Relaxed crystal structures

MnTiTe2 (P4/mmm), relaxed in r2SCAN+rVV10:
{"group": "P4/mmm", "cell": {"a": 3.691, "c": 15.541}, "sites": [["Mn", "2g", 0, 0, 0.196], ["Ti", "2h", 0.5, 0.5, 0.3048], ["Te", "2g", 0, 0, 0.3749], ["Te", "2h", 0.5, 0.5, 0.1278]]}

MnTiTe2 (P-3m1), relaxed in r2SCAN+rVV10:
{"group": "P-3m1", "cell": {"a": 4.154, "c": 6.348}, "sites": [["Ti", "1a", 0, 0, 0], ["Mn", "1b", 0, 0, 0.5], ["Te", "2d", "1/3", "2/3", 0.2518]]}

MnTiTe2 (P-3m1), relaxed in r2SCAN+rVV10:
{"group": "P-3m1", "cell": {"a": 3.866, "c": 15.196}, "sites": [["Mn", "2d", "1/3", "2/3", 0.9438], ["Te", "2d", "1/3", "2/3", 0.1697], ["Ti", "2c", 0, 0, 0.2876], ["Te", "2d", "1/3", "2/3", 0.6061]]}

MnTiTe2 (Pnnm), relaxed in r2SCAN+rVV10:
{"group": "Pnnm", "cell": {"a": 6.304, "b": 7.332, "c": 4.107}, "sites": [["Ti", "2a", 0, 0, 0], ["Mn", "2d", 0, 0.5, 0.5], ["Te", "4g", 0.2506, 0.3302, 0]]}

MnTiTe2 (Pmmn), relaxed in r2SCAN+rVV10:
{"group": "Pmmn", "origin": 2, "cell": {"a": 4.046, "b": 6.497, "c": 14.317}, "sites": [["Mn", "4e", 0.25, 0.0028, 0.125], ["Ti", "4e", 0.25, 0.001, 0.6201], ["Te", "2a", 0.25, 0.25, 0.4581], ["Te", "2a", 0.25, 0.25, 0.9573], ["Te", "2b", 0.25, 0.75, 0.2934], ["Te", "2b", 0.25, 0.75, 0.7877]]}

MnTiTe2 (Pc), relaxed in r2SCAN+rVV10:
{"group": "Pc", "cell": {"a": 6.805, "b": 4.34, "c": 7.168, "beta": 90.16}, "sites": [["Mn", "2a", 0, 0.2007, 0], ["Ti", "2a", 0.3962, 0.2071, 0.6723], ["Te", "2a", 0.1546, 0.2905, 0.3403], ["Te", "2a", 0.6138, 0.2728, 0.0104]]}

MnTiTe2 (P63/mmc), relaxed in r2SCAN+rVV10:
{"group": "P6_3/mmc", "cell": {"a": 3.963, "c": 13.658}, "sites": [["Mn", "2a", 0, 0, 0], ["Ti", "2b", 0, 0, 0.25], ["Te", "4f", "1/3", "2/3", 0.1234]]}

MnTiTe2 (Pmna), relaxed in r2SCAN+rVV10:
{"group": "Pmna", "cell": {"a": 8.482, "b": 7.342, "c": 6.559}, "sites": [["Ti", "4e", 0.2777, 0, 0], ["Mn", "4h", 0, 0.1477, 0.1447], ["Te", "4g", 0.25, 0.3272, 0.25], ["Te", "4h", 0, 0.2015, 0.7364]]}

MnTiTe2 (P21/c), relaxed in r2SCAN+rVV10:
{"group": "P2_1/c", "cell": {"a": 7.3, "b": 6.534, "c": 8.669, "beta": 86.1}, "sites": [["Ti", "4e", 0.0253, -0.0534, 0.2915], ["Mn", "4e", 0.1408, 0.1402, 1.0072], ["Te", "4e", 0.319, 0.2409, 0.2485], ["Te", "4e", 0.2056, 0.7216, 0.0397]]}

MnTiTe2 (Pbcn), relaxed in r2SCAN+rVV10:
{"group": "Pbcn", "cell": {"a": 6.297, "b": 8.438, "c": 7.131}, "sites": [["Ti", "4c", 0, 0.1141, 0.25], ["Mn", "4c", 0, 0.6177, 0.25], ["Te", "8d", 0.2489, 0.368, 0.4134]]}

MnTiTe2 (Pnma), relaxed in r2SCAN+rVV10:
{"group": "Pnma", "cell": {"a": 14.565, "b": 4.105, "c": 6.34}, "sites": [["Ti", "4c", 0.122, 0.25, 0.0009], ["Mn", "4c", 0.1271, 0.25, 0.5032], ["Te", "4c", 0.7903, 0.25, 0.247], ["Te", "4c", 0.9584, 0.25, 0.7446]]}

MnTiTe2 (R-3m), relaxed in r2SCAN+rVV10:
{"group": "R-3m", "cell": {"a": 4.083, "c": 20.164}, "sites": [["Mn", "3a", 0, 0, 0], ["Ti", "3b", 0, 0, 0.5], ["Te", "6c", 0, 0, 0.251]]}

MnTiTe2 (Pbcn), relaxed in HSE06+D3:
{"group": "Pbcn", "cell": {"a": 6.25, "b": 8.315, "c": 7.085}, "sites": [["Ti", "4c", 0, 0.1185, 0.25], ["Mn", "4c", 0, 0.6198, 0.25], ["Te", "8d", 0.2498, 0.3703, 0.4134]]}

MnTiTe2 (P21/c), relaxed in HSE06+D3:
{"group": "P2_1/c", "cell": {"a": 7.002, "b": 6.377, "c": 8.795, "beta": 86.08}, "sites": [["Ti", "4e", 0.028, -0.0596, 0.291], ["Mn", "4e", 0.1541, 0.1411, 0.0027], ["Te", "4e", 0.3339, 0.2326, 0.2472], ["Te", "4e", 0.2115, 0.7146, 0.0406]]}

MnTiTe2 (C2/m), relaxed in r2SCAN+rVV10:
{"group": "C2/m", "cell": {"a": 14.549, "b": 3.951, "c": 13.669, "beta": 104.97}, "sites": [["Mn", "2a", 0, 0, 0], ["Mn", "2c", 0, 0, 0.5], ["Mn", "4i", 0.4953, 0, 0.1535], ["Ti", "4i", 0.1815, 0, 0.4089], ["Ti", "4i", 0.3502, 0, 0.9641], ["Te", "4i", 0.1492, 0, 0.8861], ["Te", "4i", 0.1434, 0, 0.18], ["Te", "4i", 0.1905, 0, 0.6107], ["Te", "4i", 0.4659, 0, 0.6373]]}
